Relaxed surfaces of Cu2NbCsSe2S2 (Ama2)

Miller indices refer to the conventional cell with roughly a = 7.7 Å, b = 19.3 Å, c = 5.6 Å. A slab's termination, or an adsorbate's site, needn't be the most stable one. Unless it was free, the lattice is the bulk crystal's, which may come from another functional.

A (010) slab (4 Cs, 8 Cu, 4 Nb, 8 S and 8 Se atoms), relaxed in r2SCAN+rVV10:
32
Lattice="5.6297 0 0 0 7.6416 0 0 0 33.5554" pbc="T T F"
S 1.502 5.731 8.179
Cs 1.491 1.91 8.573
Nb 0.067 5.731 9.931
Se 4.272 0.062 10.023
Se 4.272 3.759 10.023
Cu 2.834 5.731 10.059
S 1.374 5.731 11.869
Cu 0.064 3.823 11.997
Cu 0.064 7.639 11.997
S 1.379 1.91 12.126
Cu 2.838 1.91 13.935
Nb 0.06 1.91 14.046
Se 4.27 3.878 13.979
Se 4.27 7.585 13.979
Cs 1.462 5.731 15.559
S 1.491 1.91 15.816
S 4.306 5.731 17.739
Cs 4.277 1.91 17.996
Nb 2.875 5.731 19.51
Se 1.455 0.057 19.577
Se 1.455 3.764 19.577
Cu 0.023 5.731 19.62
S 4.194 5.731 21.429
Cu 2.879 0.002 21.558
Cu 2.879 3.818 21.558
S 4.188 1.91 21.686
Cu 0.019 1.91 23.496
Se 1.457 3.883 23.533
Se 1.457 7.58 23.533
Nb 2.881 1.91 23.625
Cs 4.306 5.731 24.982
S 4.316 1.91 25.376

A (120) slab (8 Cs, 16 Cu, 8 Nb, 16 S and 16 Se atoms), relaxed in r2SCAN+rVV10 with the first 22 atoms held:
64
Lattice="11.2593 0 0 -2.8148 12.2375 0 0 0 28.3173" pbc="T T F"
S -1.316 10.456 12.06
S 4.313 10.456 12.06
Se 4.272 0.875 12.454
Se 9.902 0.875 12.454
S 1.377 3.67 12.594
S 7.006 3.67 12.594
Se -1.358 6.353 12.967
Se 4.272 6.353 12.967
Cs 1.467 8.754 13.421
Cs 7.097 8.754 13.421
Cu 0.065 4.772 14.159
Cu 5.695 4.772 14.159
Cs 1.467 0.79 14.896
Cs 7.097 0.79 14.896
Se 4.272 3.19 15.351
Se 9.902 3.19 15.351
S 1.377 5.874 15.723
S 7.006 5.874 15.723
Se -1.358 8.668 15.863
Se 4.272 8.668 15.863
S 1.498 11.325 16.257
S 7.128 11.325 16.257
Cu -0.016 0.232 8.474
Cs -1.313 8.245 9.227
Cs 4.257 8.261 9.245
Se 7.078 10.77 9.243
Se 1.454 10.635 9.382
S 7.01 1.116 9.793
S 1.433 1.176 9.811
Se 4.292 3.916 9.874
Se 9.902 3.905 9.879
S 1.503 6.582 10.333
S 7.136 6.615 10.349
Cu 0.043 11.892 10.894
Nb 2.881 11.851 10.908
Cu 5.648 11.962 10.893
Nb 8.523 11.856 10.979
Cu 0.042 2.396 11.187
Cu 5.7 2.387 11.177
Nb 0.067 5.167 11.385
Nb 5.701 5.171 11.385
Cu 2.853 5.066 11.457
Cu 8.478 5.079 11.466
Nb 0.068 4.381 16.932
Nb 5.7 4.368 16.931
Cu 2.852 4.475 16.851
Cu 8.479 4.468 16.86
Cu 5.674 7.145 17.131
Cu 0.07 7.159 17.14
Nb 5.707 9.924 17.339
Cu 2.832 9.818 17.424
Nb 0.066 9.932 17.409
Cu 8.486 9.886 17.422
S 7.132 2.93 17.971
S 1.507 2.961 17.982
Se 4.282 5.633 18.441
Se 9.911 5.634 18.44
S 1.38 8.429 18.525
S 7.061 8.369 18.509
Se -1.363 11.146 18.935
Cs 4.251 1.274 19.073
Cs 9.953 1.308 19.088
Se 4.263 11.013 19.073
Cu 5.611 9.313 19.845

A (011) slab (4 Cs, 8 Cu, 4 Nb, 8 S and 8 Se atoms), relaxed in r2SCAN+rVV10 with the first 11 atoms held:
32
Lattice="7.6416 0 0 0 9.9642 0 0 0 26.428" pbc="T T F"
S 5.731 7.874 11.612
S 1.91 8.097 11.678
Cu 5.731 5.728 12.505
Cs 5.731 1.42 12.741
S 1.91 1.64 12.838
Cu 1.91 9.416 13.59
Se 0.056 5.268 13.863
Se 3.764 5.268 13.863
Se 3.877 9.066 14.982
Se 7.585 9.066 14.982
Nb 5.731 4.807 15.21
Cu 1.91 0.541 8.365
Se 0.054 6.812 8.493
Se 3.766 6.812 8.493
Se 3.897 0.647 9.531
Se 7.566 0.647 9.531
Nb 5.731 6.37 9.779
Cu 0.019 8.309 10.377
Cu 3.801 8.309 10.377
Cs 1.91 4.466 10.48
S 5.731 4.268 10.727
Nb 1.91 0.329 10.966
Cu 0.034 6.759 15.748
Cu 3.787 6.759 15.748
Cs 1.91 2.926 16.017
S 5.731 2.713 16.301
Nb 1.91 8.737 16.408
S 5.731 6.379 17.006
S 1.91 6.504 17.052
Cu 5.731 4.329 17.743
Cs 5.731 9.712 18.053
S 1.91 0.145 18.186

A (100) slab (8 Cs, 16 Cu, 8 Nb, 16 S and 16 Se atoms), relaxed in r2SCAN+rVV10 with the first 26 atoms held:
64
Lattice="9.9642 0 0 3.1807 10.8007 0 0 0 31.7761" pbc="T T F"
Cu 2.632 2.134 13.978
S 4.82 2.887 13.978
S 1.313 4.047 13.978
Nb 3.53 4.761 13.978
Cs 7.715 5.002 13.978
Cu 4.222 7.535 13.978
S 6.411 8.287 13.978
S 2.903 9.447 13.978
Nb 5.121 10.162 13.978
Cs 9.305 10.402 13.978
Se 8.449 1.862 15.832
Se 10.039 7.262 15.832
Se 2.282 0.743 15.944
Cu 1.572 5.338 15.888
Se 3.873 6.144 15.944
Cu 3.162 10.738 15.888
Nb 7.988 0.514 17.798
Cs 4.601 2.984 17.798
Cu 8.909 3.22 17.798
S 11.054 4.113 17.798
S 7.478 5.039 17.798
Nb 9.578 5.915 17.798
Cs 6.191 8.384 17.798
Cu 10.499 8.621 17.798
S 12.645 9.513 17.798
S 9.068 10.439 17.798
Se 8.161 1.994 8.242
Se 10.02 7.305 8.221
Cu 11.298 5.412 8.473
Nb 7.982 0.523 10.117
S 12.647 9.541 10.136
Cu 8.737 3.273 10.189
S 10.979 4.072 10.181
Nb 9.512 5.955 10.241
Cs 6.136 8.473 10.216
Cu 10.547 8.61 10.236
Cs 4.715 2.901 10.286
S 9.073 10.398 10.299
S 7.401 5.147 10.354
Se 2.263 0.752 12.008
Se 3.868 6.132 11.994
Se 8.425 1.847 12.135
Cu 1.57 5.323 12.061
Cu 13.104 10.721 12.057
Se 10.085 7.259 12.194
Se 2.251 0.762 19.583
Se 3.873 6.123 19.639
Cu 1.575 5.308 19.723
Cu 3.16 10.727 19.713
Se 8.459 1.856 19.777
Se 10.046 7.252 19.774
S 6.518 8.324 21.417
Cu 2.603 2.148 21.541
S 4.811 2.864 21.477
Nb 5.197 10.156 21.536
Cs 9.307 10.436 21.473
S 1.33 4.063 21.64
Cs 7.667 5.003 21.573
Cu 4.38 7.487 21.586
S 2.941 9.383 21.601
Nb 3.54 4.767 21.656
Cu 3.415 10.675 23.313
Se 4.171 6.104 23.535
Se 2.34 0.761 23.554

A (111) slab (6 Cs, 12 Cu, 6 Nb, 12 S and 12 Se atoms), relaxed in r2SCAN+rVV10 with the first 22 atoms held:
48
Lattice="9.4914 0 0 1.6696 9.8233 0 0 0 30.928" pbc="T T F"
Cu 4.337 8.813 12.599
Se 1.903 8.872 12.6
S 8.281 6.579 13.189
Cu 10.596 6.674 13.291
Se 4.98 4.498 13.892
Cu 7.413 4.551 13.918
Cs 6.557 0.326 14.11
Cs 1.811 2.678 14.668
Se 5.07 8.334 14.87
Nb 2.643 8.399 14.864
S 1.865 6.282 15.447
Cu 4.181 6.152 15.496
Nb 5.719 3.904 16.127
Se 8.147 3.959 16.162
S 0.123 0.029 16.395
S 4.869 1.918 16.843
Se 8.056 7.827 17.01
Cu 10.489 7.768 17.009
S 4.941 5.533 17.599
Cu 7.257 5.629 17.701
Se 1.64 3.452 18.302
Cu 4.074 3.505 18.328
Se 3.675 8.326 8.491
Se 8.156 5.352 9.512
Cs 9.386 1.11 9.637
Se 7.757 9.135 9.682
Nb 5.394 8.833 10.151
Cs 5.206 3.433 10.446
Cu 3.306 6.925 10.367
Cu 7.467 7.135 11.044
S 3.107 0.856 11.401
Se 2.054 5.208 11.53
S 5.226 6.998 11.563
Nb 9.09 4.981 11.658
S 8.354 2.971 12.481
Cs 4.825 9.205 18.563
Cs 7.927 1.551 19.091
Nb 8.765 7.334 19.276
Se 1.691 7.354 19.317
S 8.046 5.122 19.787
Cu 0.873 5.132 19.877
Se 4.828 2.914 20.553
Nb 2.437 2.957 20.572
S 7.677 8.672 20.826
Cu 7.122 6.592 21.119
S 1.392 1.001 21.293
S 1.601 4.64 21.994
Cu 0.698 2.708 22.434

A (111) slab (10 Cs, 20 Cu, 10 Nb, 20 S and 20 Se atoms), relaxed in r2SCAN+rVV10 with the first 22 atoms held:
80
Lattice="9.4914 0 0 1.6696 9.8233 0 0 0 39.7484" pbc="T T F"
Se 8.056 7.827 17.01
Cu 10.489 7.768 17.009
S 4.941 5.533 17.599
Cu 7.257 5.629 17.701
Se 1.64 3.452 18.302
Cu 4.074 3.505 18.328
Cs 4.888 9.104 18.521
Cs 7.964 1.632 19.078
Se 1.731 7.288 19.281
Nb 8.795 7.354 19.274
Cu 10.334 5.106 19.906
S 8.018 5.237 19.858
Nb 2.38 2.858 20.538
Se 4.808 2.914 20.572
S 7.945 8.807 20.805
S 1.53 0.872 21.253
Cu 7.15 6.722 21.42
Se 4.717 6.781 21.421
S 1.602 4.488 22.009
Cu 3.918 4.583 22.111
Se 7.793 2.406 22.712
Cu 0.735 2.459 22.738
Se 3.7 8.375 8.576
Se 8.143 5.371 9.453
Cs 9.378 1.125 9.639
Se 7.738 9.195 9.739
Nb 5.385 8.897 10.261
Cs 5.219 3.464 10.446
Cu 3.353 6.949 10.428
Cu 7.459 7.137 11.007
S 3.103 0.913 11.519
Se 2.1 5.186 11.48
Nb 9.126 4.981 11.58
S 5.235 7.072 11.675
S 8.387 2.986 12.437
Se 1.831 8.91 12.645
Cu 4.305 8.884 12.757
S 8.367 6.593 13.083
Cu 1.175 6.651 13.233
Cs 6.41 0.295 13.885
Se 5.033 4.516 13.893
Cu 7.507 4.575 13.88
Cs 1.872 2.677 14.569
Nb 2.578 8.432 14.899
Se 5.011 8.459 15
S 1.873 6.278 15.431
Cu 4.193 6.185 15.501
Nb 5.756 3.916 16.126
Se 8.183 3.989 16.151
S 0.027 0.056 16.4
S 4.908 1.926 16.829
Cs 1.54 8.08 22.954
Cs 4.706 0.631 23.55
Se 7.865 6.294 23.701
Nb 5.436 6.352 23.704
Cu 7 4.095 24.293
S 4.668 4.259 24.343
Se 1.547 1.802 24.877
Nb 8.603 1.842 24.942
S 4.599 7.855 25.204
Se 1.369 5.857 25.897
S 9.507 9.731 25.871
Cu 3.811 5.837 25.965
Cu 0.78 3.565 26.271
S 7.938 3.571 26.334
Se 4.863 1.485 27.364
Cu 7.268 1.625 27.354
Cs 7.531 7.197 27.408
Cs 2.953 9.239 28.021
Nb 1.944 5.144 28.166
S 1.684 2.853 28.268
Se 4.358 5.578 28.349
Cu 3.898 3.21 28.726
Cu 9.429 3.743 29.402
Se 8.143 1.739 29.64
Nb 5.705 1.342 29.655
S 9.882 5.919 29.657
S 6.749 9.104 30.488
S 4.516 2.897 30.928
Cu 4.029 0.862 31.526

A (131) slab (6 Cs, 12 Cu, 6 Nb, 12 S and 12 Se atoms), relaxed in r2SCAN+rVV10 with the first 24 atoms held:
48
Lattice="9.4914 0 0 -4.4827 11.7296 0 0 0 28.0994" pbc="T T F"
Cs -2.671 8.7 11.918
Se 0.497 10.677 11.883
Cu 2.931 10.717 11.927
S 8.281 1.141 12.014
Cu 1.105 1.191 12.145
Cu 4.337 3.433 12.308
Se 1.903 3.487 12.331
S 5.132 5.596 12.522
S 0.386 7.178 13.648
Nb 1.237 9.287 13.732
Se 3.664 9.325 13.785
S 1.865 0.017 13.996
Cu -0.302 11.607 13.991
Se 5.07 2.135 14.233
Cs -1.265 4.103 14.211
Nb 2.643 2.198 14.251
Cs 3.481 6.073 15.612
Se -2.842 8.05 15.577
Cu -0.409 8.09 15.621
S 0.459 10.244 15.708
Cu 2.775 10.293 15.838
Cu 0.998 0.806 16.002
Se 8.056 0.86 16.025
S 1.793 2.969 16.216
Se 8.244 1.566 8.201
Cs 0.763 11.358 8.438
Se 4.912 5.928 8.585
Cu 4.324 3.734 8.818
S 3.7 9.815 9.936
Nb 9.064 0.202 9.998
Se 1.982 0.208 10.085
Cu 7.549 2.532 10.305
S 5.222 2.535 10.41
Se -1.161 4.839 10.512
Nb 5.943 4.81 10.531
Cs 2.122 6.74 10.69
S 6.346 4.661 17.481
Nb -2.051 6.746 17.494
Se 0.333 6.699 17.461
S 3.582 9.05 17.576
Cu 5.9 9.043 17.665
Cs 4.835 1.485 17.836
Se -2.8 11.303 17.999
Nb 4.267 11.312 17.959
Cu 5.706 5.867 19.166
Cu 2.599 9.892 19.332
S -2.841 7.805 19.442
S 7.58 0.198 19.866

A (031) slab (6 Cs, 12 Cu, 6 Nb, 12 S and 12 Se atoms), relaxed in r2SCAN+rVV10 with the first 21 atoms held:
48
Lattice="7.6416 0 0 0 12.7543 0 0 0 30.7905" pbc="T T F"
S 5.731 3.026 13.338
Nb 5.731 5.299 13.434
Cs 1.91 3.224 13.472
Cu 1.91 10.16 13.918
Cs 5.731 12.304 13.982
S 1.91 12.461 14.163
Cu 0 6.829 14.786
Cu 3.821 6.829 14.786
Se 3.877 9.254 15.03
Se 7.585 9.254 15.03
Cu 5.731 3.552 15.592
S 5.731 5.873 15.692
S 1.91 6.048 15.846
Nb 1.91 8.359 16.137
Se 0.056 2.56 16.628
Se 3.764 2.56 16.628
S 5.731 12.052 17.557
Nb 5.731 1.572 17.653
Cs 1.91 12.251 17.691
Cu 1.91 6.433 18.137
Cs 5.731 8.576 18.201
Se 0.034 10.032 8.229
Se 3.787 10.032 8.229
S 5.731 6.702 9.101
Cs 1.91 7.192 9.236
Nb 5.731 9.03 9.188
Cs 5.731 3.155 9.776
Cu 3.839 10.565 10.58
Cu 7.623 10.565 10.58
Se 3.888 0.256 10.881
Se 7.575 0.256 10.881
Cu 5.731 7.248 11.337
S 5.731 9.567 11.487
S 1.91 9.804 11.636
Nb 1.91 12.121 11.894
Se 0.058 6.274 12.407
Se 3.763 6.274 12.407
S 1.91 8.744 18.394
Cu 3.827 3.124 18.988
Cu 7.635 3.124 18.988
Se 3.878 5.525 19.262
Se 7.584 5.525 19.262
Cu 5.731 12.739 19.649
S 5.731 2.169 19.956
S 1.91 2.268 19.999
Nb 1.91 4.653 20.373
Cu 1.91 2.789 22.128
S 1.91 4.879 22.66

A (122) slab (10 Cs, 20 Cu, 10 Nb, 20 S and 20 Se atoms), relaxed in r2SCAN+rVV10 with the first 41 atoms held:
80
Lattice="9.9642 0 0 -1.5903 16.2093 0 0 0 31.2482" pbc="T T F"
Cu 7.825 10.09 12.625
Nb 8.723 2.01 12.694
Cu 6.765 0.017 12.787
Cu 4.138 6.126 12.875
Nb 3.217 14.233 12.88
Cs -0.17 6.205 13.097
Se 7.475 12.408 13.282
S 6.506 2.248 13.368
Se 3.678 8.433 13.5
S 1.116 14.524 13.706
Cu 5.175 12.623 14.06
S 0.049 2.634 14.462
Se 7.475 8.699 14.592
S 4.693 14.833 14.579
Se 3.678 4.724 14.811
Cs 1.353 10.934 15.014
Cu 7.825 2.885 15.171
Nb 7.133 11.014 15.24
Cu 5.175 9.021 15.333
Nb 3.217 7.028 15.426
Cu 2.548 15.13 15.42
Cs 8.204 15.209 15.643
Se 7.475 5.203 15.828
S 4.916 11.252 15.914
Se 3.678 1.228 16.046
S 1.116 7.319 16.252
Cu 5.175 5.418 16.606
S 8.423 11.639 17.008
Se 7.475 1.494 17.138
S 4.693 7.628 17.125
Se 2.088 13.728 17.357
Cs 1.353 3.729 17.56
Cu 6.235 11.889 17.717
Nb 7.133 3.809 17.786
Cu 5.175 1.816 17.879
Cu 2.548 7.925 17.966
Nb 1.626 16.032 17.972
Cs 8.204 8.004 18.189
Se 5.885 14.207 18.374
S 4.916 4.047 18.46
Se 2.088 10.232 18.592
Se 8.666 10.999 8.287
Se 5.25 6.705 8.463
Cu 6.682 10.926 9.421
Se 9.069 7.1 9.469
Se 5.303 2.968 9.742
Cs 2.787 8.856 9.938
Nb 8.61 9.338 10.116
Cu 6.779 7.238 10.244
Nb 4.819 5.239 10.31
Cs -0.105 13.507 10.598
Se 9.105 3.437 10.827
S 6.381 9.421 10.98
Se 3.616 15.652 11.009
S 2.709 5.504 11.185
Cu 6.792 3.64 11.503
S 0.014 9.947 11.861
S 6.294 5.848 12.047
Se 7.497 15.91 12.116
Cs 2.866 1.994 12.239
Se 3.643 11.935 12.285
S 1.136 0.157 19.028
Cu 3.587 14.418 19.115
S 4.775 0.426 19.697
S 8.377 4.468 19.675
Se 5.923 10.542 19.734
Se 2.108 6.51 19.887
Cs -0.328 12.61 20.03
Cu 6.259 4.683 20.061
Nb 5.531 12.838 20.331
Cu 2.726 0.632 20.412
Cu 3.595 10.822 20.405
Nb 1.728 8.773 20.53
Cs 8.167 0.831 20.656
S 3.229 13.054 20.952
S -0.398 9.222 21.405
S 3.223 9.472 22.227
S 6.702 13.688 22.175
Cu 4.567 13.746 22.54
Cu 1.154 9.849 22.779
